Relaxed surfaces of HoCoGa3Ge (I4/mmm)

Miller indices refer to the conventional cell with roughly a = 4.2 Å, c = 23.6 Å. A slab's termination, or an adsorbate's site, needn't be the most stable one. Unless it was free, the lattice is the bulk crystal's, which may come from another functional.

A (116) slab (10 Co, 30 Ga, 10 Ge and 10 Ho atoms, net moment 8 μB), relaxed in r2SCAN+rVV10:
60
Lattice="5.7137 0 0 0 14.7986 0 0 0 25.357" pbc="T T F"
Ge 0.071 3.887 6.854
Ga 1.478 1.808 7.348
Ga 4.337 1.806 7.363
Ho 2.915 4.494 7.723
Ga 3.954 7.424 7.879
Co 2.899 0.001 7.952
Co 0.049 14.794 8.012
Ga 1.518 12.853 8.103
Ga 4.282 12.853 8.105
Ho 2.901 10.129 8.252
Ge 0.037 10.684 8.321
Ga 0.131 5.866 8.401
Ge 2.919 2.547 9.754
Ga 1.43 0.199 9.936
Ga 4.377 0.195 9.928
Ho 0.055 2.945 9.995
Co 0.045 12.905 10.113
Ge 2.927 8.108 10.302
Co 2.905 13.113 10.335
Ga 1.595 5.58 10.45
Ga 4.219 5.568 10.408
Ho 0.076 8.414 10.437
Ga 1.518 11.094 10.682
Ga 4.287 11.065 10.678
Ga 1.427 13.436 12.233
Ga 4.383 13.428 12.226
Ho 2.923 1.269 12.367
Ge 0.068 1.356 12.42
Ga 1.476 4.053 12.618
Ga 4.346 4.053 12.618
Co 0.044 11.452 12.618
Co 2.904 11.452 12.618
Ge 0.068 6.749 12.816
Ho 2.923 6.836 12.869
Ga 1.427 9.468 13.003
Ga 4.383 9.476 13.009
Ga 1.518 11.81 14.554
Ga 4.287 11.839 14.557
Ga 1.595 2.526 14.786
Ga 4.219 2.537 14.828
Ho 0.076 14.49 14.798
Co 2.905 9.791 14.901
Ge 2.927 14.796 14.933
Co 0.045 9.999 15.122
Ho 0.055 5.16 15.24
Ga 1.43 7.906 15.3
Ga 4.377 7.911 15.307
Ge 2.919 5.558 15.482
Ga 0.131 2.239 16.834
Ge 0.037 12.22 16.914
Ho 2.901 12.775 16.983
Ga 1.518 10.051 17.133
Ga 4.282 10.051 17.13
Co 0.049 8.11 17.224
Co 2.899 8.105 17.284
Ga 3.954 0.682 17.356
Ho 2.915 3.612 17.513
Ga 1.478 6.298 17.888
Ga 4.337 6.3 17.873
Ge 0.071 4.219 18.382

A (114) slab (8 Co, 24 Ga, 8 Ge and 8 Ho atoms, net moment 6.3 μB), relaxed in r2SCAN+rVV10 with the first 16 atoms held:
48
Lattice="5.7137 0 0 2.8568 13.3489 0 0 0 25.3986" pbc="T T F"
Ga 4.285 10.339 10.853
Ga 7.142 10.339 10.853
Co 2.857 8.458 11.543
Co 5.714 8.458 11.543
Ga 1.428 6.576 12.232
Ga 4.285 6.576 12.232
Ge 2.857 3.88 12.536
Ho 5.714 3.941 12.565
Ga 1.428 1.172 12.834
Ga 4.285 1.172 12.834
Ho 2.857 11.752 13.103
Ge 5.714 11.812 13.132
Ga 4.285 9.116 13.435
Ga 7.142 9.116 13.435
Co 2.857 7.235 14.125
Co 5.714 7.235 14.125
Ge 2.856 0.051 7.284
Ho 5.712 0.709 7.941
Ga 4.272 11.386 8.136
Ga 7.155 11.387 8.136
Ga 2.859 2.375 8.398
Ga 5.724 3.533 8.575
Co 2.857 9.61 8.942
Co 5.714 9.741 9.091
Ga 4.296 7.814 9.515
Ga 7.132 7.814 9.516
Ge 5.714 5.674 9.844
Ho 2.857 5.07 9.95
Ge 2.857 12.701 10.364
Ga 1.367 2.185 10.515
Ga 4.353 2.183 10.512
Ho 5.714 12.969 10.476
Ga 1.363 5.375 14.864
Ga 4.35 5.375 14.864
Ga 1.305 0.046 15.187
Ga 4.408 0.046 15.187
Ho 2.856 2.756 15.241
Ge 5.713 2.857 15.18
Ge 2.857 10.044 15.703
Ho 5.714 10.637 15.71
Ga 4.237 7.877 16.169
Ga 7.19 7.877 16.168
Co 2.856 5.836 16.647
Co 5.714 6.177 16.796
Ge 2.856 0.191 17.158
Ga 1.287 4.183 17.446
Ga 4.426 4.184 17.445
Ho 5.714 1.428 17.544

A (118) slab (10 Co, 30 Ga, 10 Ge and 10 Ho atoms, net moment 8.9 μB), relaxed in r2SCAN+rVV10 with the first 18 atoms held:
60
Lattice="5.7137 0 0 2.8568 16.6172 0 0 0 25.7105" pbc="T T F"
Ho 2.857 15.334 11.214
Ge 5.714 15.383 11.26
Ga 1.428 1.432 11.818
Ga 4.285 1.432 11.818
Ge 2.857 4.099 12.377
Ho 5.714 4.148 12.423
Ga 4.285 10.761 12.785
Ga 7.142 10.761 12.785
Ga 1.428 6.756 12.926
Ga 4.285 6.756 12.926
Co 2.857 8.759 12.855
Co 5.714 8.759 12.855
Ge 2.857 13.418 13.334
Ho 5.714 13.37 13.288
Ga 4.285 16.085 13.892
Ga 7.142 16.085 13.892
Ge 5.714 2.135 14.451
Ho 2.857 2.183 14.497
Ho 5.713 8.104 8.376
Ge 2.856 8.607 8.366
Ga 4.32 14.686 8.443
Ga 7.108 14.687 8.443
Ge 5.715 0.25 8.61
Ga 4.276 10.818 8.584
Ga 7.152 10.818 8.584
Co 5.714 12.679 8.56
Ga 5.714 4.964 8.755
Co 2.857 12.812 8.83
Ho 2.858 0.622 9.103
Ga 1.532 3.205 9.837
Ga 4.183 3.205 9.836
Ho 2.856 6.091 10.248
Ge 5.713 6.578 10.741
Co 2.857 10.759 10.65
Ga 4.353 12.798 10.668
Ga 7.075 12.798 10.669
Co 5.714 10.788 10.831
Ga 4.262 8.824 10.852
Ga 7.165 8.824 10.852
Co 5.714 6.729 14.88
Ga 4.262 8.694 14.858
Ga 7.165 8.694 14.858
Ga 1.36 4.719 15.042
Ga 4.352 4.72 15.042
Ge 5.714 10.94 14.969
Co 2.857 6.759 15.06
Ho 2.857 11.427 15.462
Ga 4.182 14.312 15.874
Ga 7.244 14.313 15.875
Ho 5.713 0.279 16.607
Co 2.857 4.705 16.881
Ga 5.713 12.554 16.955
Ge 2.856 0.65 17.101
Ga 1.438 6.699 17.126
Ga 4.275 6.699 17.127
Co 5.713 4.838 17.15
Ga 1.393 2.831 17.268
Ga 4.319 2.831 17.268
Ge 2.858 8.911 17.345
Ho 5.714 9.413 17.334

A (1 1 10) slab (12 Co, 36 Ga, 12 Ge and 12 Ho atoms, net moment 6.5 μB), relaxed in r2SCAN+rVV10:
72
Lattice="5.7137 0 0 0 18.6972 0 0 0 26.3611" pbc="T T F"
Ho 0 2.389 8.042
Ga 1.341 5.158 8.232
Ga 4.373 5.158 8.232
Ge 2.857 3.014 8.255
Ga 1.504 12.411 8.44
Ga 4.21 12.411 8.44
Co 2.857 14.34 8.449
Ga 1.398 16.258 8.384
Ga 4.316 16.258 8.384
Co 0 14.334 8.667
Ge 0 18.36 8.785
Ho 2.857 0.086 9.387
Ho 0 7.483 9.589
Ge 2.857 8.129 9.759
Ga 1.423 10.201 10.145
Ga 4.291 10.201 10.145
Co 0 12.067 10.265
Ge 0 4.626 10.501
Ga 1.511 2.488 10.629
Ga 4.203 2.488 10.629
Co 2.857 12.248 10.617
Ga 1.419 14.174 10.572
Ga 4.295 14.174 10.572
Ho 2.857 5.416 11.081
Ge 2.857 16.643 11.272
Ho 0 16.667 11.355
Co 2.857 9.885 12.078
Ga 1.391 7.899 12.199
Ga 4.323 7.899 12.199
Co 0 9.93 12.176
Ga 1.389 0.543 12.317
Ga 4.324 0.543 12.317
Ga 1.357 11.95 12.442
Ga 4.357 11.95 12.442
Ge 2.857 3.323 13.1
Ho 0 3.278 13.167
Ho 2.857 14.473 13.194
Ge 0 14.429 13.262
Ga 1.5 5.801 13.919
Ga 4.213 5.801 13.919
Ga 1.467 17.208 14.045
Ga 4.246 17.208 14.045
Co 2.857 7.822 14.185
Ga 1.466 9.852 14.163
Ga 4.247 9.852 14.163
Co 0 7.866 14.283
Ho 2.857 1.085 15.007
Ge 0 1.108 15.089
Ho 0 12.336 15.28
Co 0 5.504 15.744
Ga 1.346 15.263 15.732
Ga 4.368 15.263 15.732
Ga 1.438 3.577 15.789
Ga 4.276 3.577 15.789
Ge 2.857 13.125 15.86
Co 2.857 5.685 16.096
Ga 1.434 7.55 16.216
Ga 4.28 7.55 16.216
Ge 0 9.622 16.602
Ho 2.857 10.268 16.772
Ho 0 17.665 16.974
Ge 2.857 18.089 17.576
Co 2.857 3.417 17.694
Co 0 3.411 17.912
Ga 1.353 5.34 17.921
Ga 4.361 5.34 17.921
Ga 1.459 1.493 17.977
Ga 4.255 1.493 17.977
Ga 1.516 12.593 18.129
Ga 4.198 12.593 18.129
Ge 0 14.738 18.106
Ho 2.857 15.362 18.319

A (118) slab (10 Co, 30 Ga, 10 Ge and 10 Ho atoms, net moment 8.7 μB), relaxed in r2SCAN+rVV10 with the first 24 atoms held:
60
Lattice="5.7137 0 0 2.8568 16.6172 0 0 0 25.1518" pbc="T T F"
Ge 2.857 13.418 10.701
Ho 5.714 13.37 10.655
Ga 4.285 16.085 11.26
Ga 7.142 16.085 11.26
Ge 5.714 2.135 11.818
Ho 2.857 2.183 11.864
Ga 4.285 8.797 12.226
Ga 7.142 8.797 12.226
Co 2.857 6.794 12.297
Co 5.714 6.794 12.297
Ga 1.428 4.791 12.367
Ga 4.285 4.791 12.367
Ho 2.857 11.405 12.729
Ge 5.714 11.453 12.775
Ga 4.285 14.12 13.334
Ga 7.142 14.12 13.334
Ge 2.857 0.17 13.892
Ho 5.714 0.219 13.938
Ga 1.428 6.832 14.3
Ga 4.285 6.832 14.3
Ga 1.428 2.827 14.441
Ga 4.285 2.827 14.441
Co 2.857 4.83 14.371
Co 5.714 4.83 14.371
Ho 2.857 6.073 7.918
Ga 4.266 12.7 7.877
Ga 7.162 12.7 7.877
Ge 5.714 6.641 7.954
Ga 4.247 8.835 8.033
Ga 7.18 8.835 8.033
Co 2.857 10.749 8.053
Ge 5.714 14.89 8.077
Co 5.714 10.8 8.262
Ho 2.857 15.29 8.531
Ge 2.857 3.373 9.088
Ga 1.35 1.265 9.258
Ga 4.364 1.265 9.258
Ho 5.714 4.116 9.721
Co 5.714 8.667 10.034
Ga 4.238 10.781 10.124
Ga 7.189 10.781 10.124
Ga 1.454 6.731 10.345
Ga 4.26 6.731 10.345
Co 2.857 8.787 10.261
Ho 5.714 9.425 14.785
Ge 2.857 9.946 15.134
Ga 4.303 12.291 15.431
Ga 7.124 12.291 15.431
Ho 5.714 14.947 16.065
Co 5.714 2.849 16.324
Ga 1.379 4.863 16.481
Ga 4.335 4.863 16.481
Co 2.857 2.997 16.57
Ga 1.482 0.977 16.665
Ga 4.232 0.977 16.665
Ge 5.714 7.099 16.742
Ge 2.857 15.477 16.652
Ho 2.857 7.612 16.777
Ga 4.281 10.463 17.491
Ga 7.146 10.463 17.491

A (001) slab (2 Co, 6 Ga, 2 Ge and 2 Ho atoms, net moment 1.3 μB), relaxed in r2SCAN+rVV10 with the first 4 atoms held:
12
Lattice="4.0402 0 0 0 4.0402 0 0 0 25.0838" pbc="T T F"
Ga 2.02 0 12.297
Ga 0 2.02 12.297
Co 0 0 13.702
Co 2.02 2.02 13.702
Ga 2.02 0 7.547
Ga 0 2.02 7.547
Ge 0 0 9.632
Ho 2.02 2.02 10.119
Ga 2.02 0 15.088
Ga 0 2.02 15.088
Ho 2.02 2.02 17.283
Ge 0 0 17.421

A (1 1 10) slab (12 Co, 36 Ga, 12 Ge and 12 Ho atoms, net moment 7.6 μB), relaxed in r2SCAN+rVV10 with the first 27 atoms held:
72
Lattice="5.7137 0 0 0 18.6972 0 0 0 25.7011" pbc="T T F"
Ge 0 1.449 10.658
Ga 1.428 11.388 11.357
Ga 4.285 11.388 11.357
Ga 1.428 4.038 11.509
Ga 4.285 4.038 11.509
Co 0 13.386 11.509
Co 2.857 13.386 11.509
Ga 1.428 15.384 11.661
Ga 4.285 15.384 11.661
Ge 0 6.626 12.36
Ho 2.857 6.669 12.411
Ho 0 17.92 12.45
Ge 2.857 17.964 12.501
Ga 1.428 9.205 13.2
Ga 4.285 9.205 13.2
Ga 1.428 1.855 13.352
Ga 4.285 1.855 13.352
Co 0 11.204 13.352
Co 2.857 11.204 13.352
Ga 1.428 13.202 13.504
Ga 4.285 13.202 13.504
Ge 2.857 4.443 14.203
Ho 0 4.487 14.254
Ho 2.857 15.738 14.293
Ge 0 15.781 14.344
Ga 1.428 7.023 15.043
Ga 4.285 7.023 15.043
Ga 1.448 1.067 7.727
Ga 4.266 1.067 7.727
Ga 1.356 15.885 7.665
Ga 4.358 15.885 7.665
Co 0 17.813 7.71
Ga 1.446 8.141 7.785
Ga 4.268 8.141 7.785
Co 2.857 17.826 7.917
Ge 2.857 3.205 8.164
Ho 0 3.548 8.698
Ho 2.857 10.892 8.802
Ge 0 11.446 8.878
Co 2.857 15.449 9.449
Ga 1.394 13.597 9.45
Ga 4.32 13.597 9.45
Ga 1.415 6.094 9.629
Ga 4.299 6.094 9.629
Co 0 15.67 9.806
Ga 1.441 17.61 9.829
Ga 4.273 17.61 9.829
Ge 2.857 8.394 10.188
Ho 2.857 1.432 10.637
Ho 0 8.883 10.571
Ga 1.36 18.548 15.025
Ga 4.354 18.548 15.025
Co 2.857 8.98 15.157
Ga 1.463 11.034 15.292
Ga 4.25 11.034 15.292
Co 0 9.112 15.388
Ho 2.857 2.319 16.164
Ho 0 13.525 16.17
Ge 0 2.776 16.816
Co 0 6.778 16.914
Ge 2.857 14.138 16.987
Ga 1.453 4.876 17.127
Ga 4.26 4.876 17.127
Co 2.857 6.797 17.07
Ga 1.291 16.11 17.137
Ga 4.423 16.11 17.137
Ge 2.857 18.185 17.269
Ga 1.463 8.68 17.356
Ga 4.25 8.68 17.356
Ho 0 0.082 17.659
Ge 0 10.84 17.669
Ho 2.857 11.371 17.788

A (001) slab (2 Co, 6 Ga, 2 Ge and 2 Ho atoms, net moment 1.5 μB), relaxed in r2SCAN+rVV10 with the first 2 atoms held:
12
Lattice="4.0402 0 0 0 4.0402 0 0 0 25.1648" pbc="T T F"
Ho 0 0 12.72
Ge 2.02 2.02 12.787
Ga 2.02 0 7.67
Ga 0 2.02 7.67
Co 2.02 2.02 8.803
Co 0 0 9.181
Ga 2.02 0 10.479
Ga 0 2.02 10.479
Ga 2.02 0 15.185
Ga 0 2.02 15.185
Ho 2.02 2.02 17.529
Ge 0 0 17.662
